Relaxed structures: Pmn21 TaIrTe4(001) on P63/mmc VP(10-10)

3 cells of TaIrTe4(001) on 7 of VP(10-10), with [100] along [1-211]; the film is strained by −0.6% and −4.7% in the plane and +3.2% along its normal. The learned potential PET-MAD placed the film on the substrate, for up to three pairs of terminations. DFT then relaxed up to 6 Å on each side of the interface, with the rest of the substrate held and the rest of the film rigid, and the same atoms of each slab alone.

The interface (12 Ir, 70 P, 12 Ta, 48 Te and 70 V atoms), relaxed in r2SCAN+rVV10:
212
Lattice="-9.4118 6.1953 0 -3.1373 -12.3906 0 0 0 38.4" pbc="T T F"
P -4.709 -10.842 6.514
P -10.984 -4.647 6.514
P -7.846 -4.647 6.514
P -4.709 -4.647 6.514
P -1.572 -4.647 6.514
P -7.846 1.548 6.514
P -4.709 1.548 6.514
V -3.142 -12.286 7.58
V -6.278 -9.4 7.581
V -3.141 -9.4 7.581
V -9.416 -6.091 7.58
V -6.279 -6.091 7.58
V -3.142 -6.091 7.58
V -9.415 -3.205 7.581
V -6.278 -3.205 7.581
V -3.141 -3.205 7.581
V -9.416 0.105 7.58
V -6.279 0.105 7.58
V -3.142 0.105 7.58
V -9.415 2.991 7.581
V -6.278 2.99 7.581
P -7.845 -7.744 8.261
P -4.708 -7.744 8.261
P -10.982 -1.549 8.261
P -7.845 -1.549 8.261
P -4.708 -1.549 8.261
P -1.571 -1.549 8.261
P -7.845 4.646 8.261
P -3.137 -10.843 9.345
P -9.412 -4.647 9.345
P -6.274 -4.647 9.345
P -3.137 -4.647 9.345
P -9.412 1.548 9.345
P -6.274 1.548 9.345
P -3.137 1.548 9.345
V -7.845 -9.271 10.178
V -4.707 -9.271 10.178
V -10.983 -6.219 10.177
V -7.845 -6.219 10.177
V -4.708 -6.219 10.177
V -10.982 -3.076 10.178
V -7.845 -3.076 10.178
V -4.708 -3.076 10.178
V -1.57 -3.076 10.178
V -10.982 -0.024 10.177
V -7.845 -0.024 10.177
V -4.708 -0.024 10.177
V -1.571 -0.024 10.177
V -7.845 3.119 10.178
P -9.412 -7.744 11.08
P -6.275 -7.744 11.08
P -3.138 -7.744 11.08
P -9.412 -1.549 11.08
P -6.275 -1.549 11.08
P -3.138 -1.549 11.08
P -9.412 4.646 11.08
P -4.706 -10.842 11.973
P -10.98 -4.646 11.973
P -7.843 -4.646 11.973
P -4.706 -4.646 11.973
P -1.569 -4.646 11.973
P -7.843 1.549 11.973
P -4.706 1.549 11.973
V -6.275 -9.293 12.878
V -3.137 -9.293 12.878
V -9.412 -6.195 12.878
V -6.274 -6.195 12.878
V -3.137 -6.195 12.878
V -9.412 -3.098 12.878
V -6.275 -3.098 12.878
V -3.137 -3.098 12.878
V -9.412 0 12.878
V -6.275 0 12.878
V -3.137 0 12.878
V 0 0 12.878
V -9.412 3.098 12.878
V -6.274 3.098 12.878
P -7.843 -7.744 13.784
P -4.706 -7.744 13.784
P -10.981 -1.549 13.784
P -7.843 -1.549 13.784
P -4.706 -1.549 13.784
P -1.569 -1.549 13.784
P -7.843 4.646 13.784
P -3.136 -10.834 14.681
P -9.422 -4.651 14.681
P -6.272 -4.643 14.685
P -3.138 -4.646 14.684
P -6.277 1.547 14.683
P -3.139 1.544 14.68
P -9.413 1.553 14.689
V -4.697 -9.299 15.591
V -10.985 -6.182 15.604
V -7.861 -6.18 15.583
V -4.689 -6.178 15.601
V -1.583 -6.18 15.606
V -10.992 -3.109 15.606
V -7.849 -3.114 15.594
V -4.699 -3.111 15.598
V -1.579 -3.117 15.603
V -7.838 0.017 15.595
V -4.714 0.012 15.585
V -1.562 0.012 15.589
V -7.834 3.087 15.614
V -4.725 3.088 15.598
P -6.275 -7.731 16.395
P -9.419 -1.542 16.44
P -9.421 -7.737 16.517
P -3.131 -7.737 16.538
P -6.283 -1.558 16.473
P -3.131 -1.544 16.471
P -9.414 4.628 16.452
P -4.673 -10.832 17.434
P -7.866 -4.664 17.444
P -10.989 -4.645 17.448
P -4.663 -4.644 17.471
P -1.61 -4.649 17.471
P -4.752 1.547 17.455
P -7.837 1.557 17.457
V -6.272 -9.271 18.072
V -6.257 -6.233 18.118
V -9.412 6.147 18.136
V -9.415 -3.06 18.151
V -6.304 -3.087 18.243
V -9.424 -0.031 18.182
V -6.313 -0.044 18.248
V -3.103 -0.008 18.205
V -3.137 -6.256 18.349
V -3.117 -3.024 18.277
V -9.412 3.119 18.269
V -6.31 3.165 18.287
V -3.119 -9.262 18.355
V -9.446 -6.211 18.365
P -4.714 -1.533 18.884
P -7.814 -7.725 19.003
P -4.769 -7.76 19.109
P -7.894 -1.586 19.093
P -1.525 -1.479 19.136
P -10.911 -1.539 19.155
P -7.917 4.639 19.202
Te -9.47 1.64 20.958
Te -9.463 -5.628 21.146
Te -6.365 -0.281 21.133
Te -3.247 -9.886 21.154
Te -3.228 -2.728 21.242
Te -6.377 -7.859 21.295
Te -6.363 -4.038 21.518
Te -3.225 -6.193 21.633
Te -3.203 1.007 21.732
Te -9.53 -1.996 21.756
Te -6.319 3.138 21.769
Te -9.469 5.171 21.779
Ir -11.395 -5.197 23.035
Ta -5.149 -1.878 23.028
Ta -8.254 0.195 23.039
Ir -5.131 -9.38 23.096
Ir -8.286 -7.233 23.088
Ta -1.828 -4.158 23.067
Ta -5.528 -6.248 23.223
Ta -8.61 -4.236 23.222
Ir -2.307 -1.034 23.16
Ir -5.407 1.093 23.223
Ir -8.567 3.109 23.165
Ta -2.439 -8.424 23.262
Te -4.211 -11.457 24.462
Te -7.36 -9.292 24.506
Te -10.54 -7.253 24.464
Te -4.246 -4.115 24.59
Te -7.424 -2.046 24.62
Te -10.541 -0.105 24.671
Te -1.045 -2.552 25.025
Te -4.174 -0.446 25.054
Te -7.306 1.633 25.062
Te -4.351 -7.837 25.157
Te -7.444 -5.755 25.161
Te -10.586 -3.769 25.155
Te -2.969 -5.616 28.003
Te -6.106 -3.551 28.003
Te -9.243 -1.486 28.003
Te -2.866 1.803 28.053
Te -6.003 3.868 28.053
Te -9.141 5.933 28.053
Te -2.944 -1.948 28.476
Te -6.081 0.117 28.476
Te -9.218 2.182 28.476
Te -2.913 -9.15 28.661
Te -6.05 -7.085 28.661
Te -9.187 -5.02 28.661
Ir -4.132 -11.146 29.926
Ir -7.269 -9.081 29.926
Ir -10.406 -7.016 29.926
Ta -4.204 -4.098 29.926
Ta -7.341 -2.033 29.926
Ta -10.478 0.032 29.926
Ir -3.828 -7.107 30.093
Ir -6.965 -5.042 30.093
Ir -10.102 -2.977 30.093
Ta -0.609 -1.776 30.053
Ta -3.746 0.289 30.053
Ta -6.883 2.354 30.053
Te -5.045 -9.108 31.379
Te -8.182 -7.043 31.379
Te -11.32 -4.978 31.379
Te -1.874 -3.926 31.52
Te -5.011 -1.861 31.52
Te -8.149 0.204 31.52
Te -1.939 -7.64 31.96
Te -5.077 -5.575 31.96
Te -8.214 -3.51 31.96
Te -1.853 -0.27 31.983
Te -4.99 1.795 31.983
Te -8.128 3.86 31.983

The strained slab of Pmn21 TaIrTe4(001) alone (12 Ir, 12 Ta and 48 Te atoms), relaxed in r2SCAN+rVV10:
72
Lattice="-9.4118 6.1953 0 -3.1373 -12.3906 0 0 0 24" pbc="T T F"
Te -3.2 -2.505 6.526
Te -6.338 -0.439 6.527
Te -9.474 1.628 6.524
Te -3.291 -9.883 6.658
Te -6.428 -7.817 6.658
Te -9.565 -5.752 6.658
Te -3.247 -6.185 7.047
Te -6.385 -4.12 7.047
Te -9.523 -2.054 7.046
Te -3.259 1.045 7.18
Te -6.396 3.11 7.18
Te -9.534 5.175 7.179
Ir -5.187 -9.362 8.503
Ir -8.325 -7.296 8.503
Ir -11.462 -5.231 8.504
Ta -1.968 -4.035 8.46
Ta -5.106 -1.969 8.46
Ta -8.246 0.097 8.46
Ir -2.354 -1.012 8.598
Ir -5.492 1.053 8.598
Ir -8.629 3.119 8.598
Ta -2.425 -8.388 8.667
Ta -5.562 -6.323 8.667
Ta -8.701 -4.257 8.667
Te -4.282 -11.419 9.911
Te -7.419 -9.354 9.911
Te -10.556 -7.288 9.911
Te -4.282 -4.174 10.06
Te -7.42 -2.108 10.06
Te -10.558 -0.044 10.062
Te -1.099 -2.532 10.461
Te -4.236 -0.467 10.461
Te -7.373 1.598 10.46
Te -4.345 -7.878 10.589
Te -7.482 -5.811 10.589
Te -10.62 -3.747 10.59
Te -2.979 -5.606 13.41
Te -6.117 -3.541 13.41
Te -9.254 -1.475 13.41
Te -2.877 1.814 13.46
Te -6.014 3.879 13.46
Te -9.151 5.944 13.46
Te -2.954 -1.938 13.883
Te -6.091 0.127 13.883
Te -9.229 2.192 13.883
Te -2.923 -9.14 14.068
Te -6.061 -7.074 14.068
Te -9.198 -5.009 14.068
Ir -4.142 -11.135 15.333
Ir -7.28 -9.07 15.333
Ir -10.417 -7.005 15.333
Ta -4.214 -4.088 15.333
Ta -7.351 -2.022 15.333
Ta -10.489 0.043 15.333
Ir -3.838 -7.096 15.5
Ir -6.976 -5.031 15.5
Ir -10.113 -2.966 15.5
Ta -0.619 -1.766 15.46
Ta -3.756 0.299 15.46
Ta -6.894 2.365 15.46
Te -5.056 -9.098 16.786
Te -8.193 -7.033 16.786
Te -11.33 -4.968 16.786
Te -1.885 -3.916 16.927
Te -5.022 -1.851 16.927
Te -8.159 0.214 16.927
Te -1.95 -7.63 17.367
Te -5.087 -5.565 17.367
Te -8.224 -3.499 17.367
Te -1.864 -0.259 17.39
Te -5.001 1.806 17.39
Te -8.138 3.871 17.39
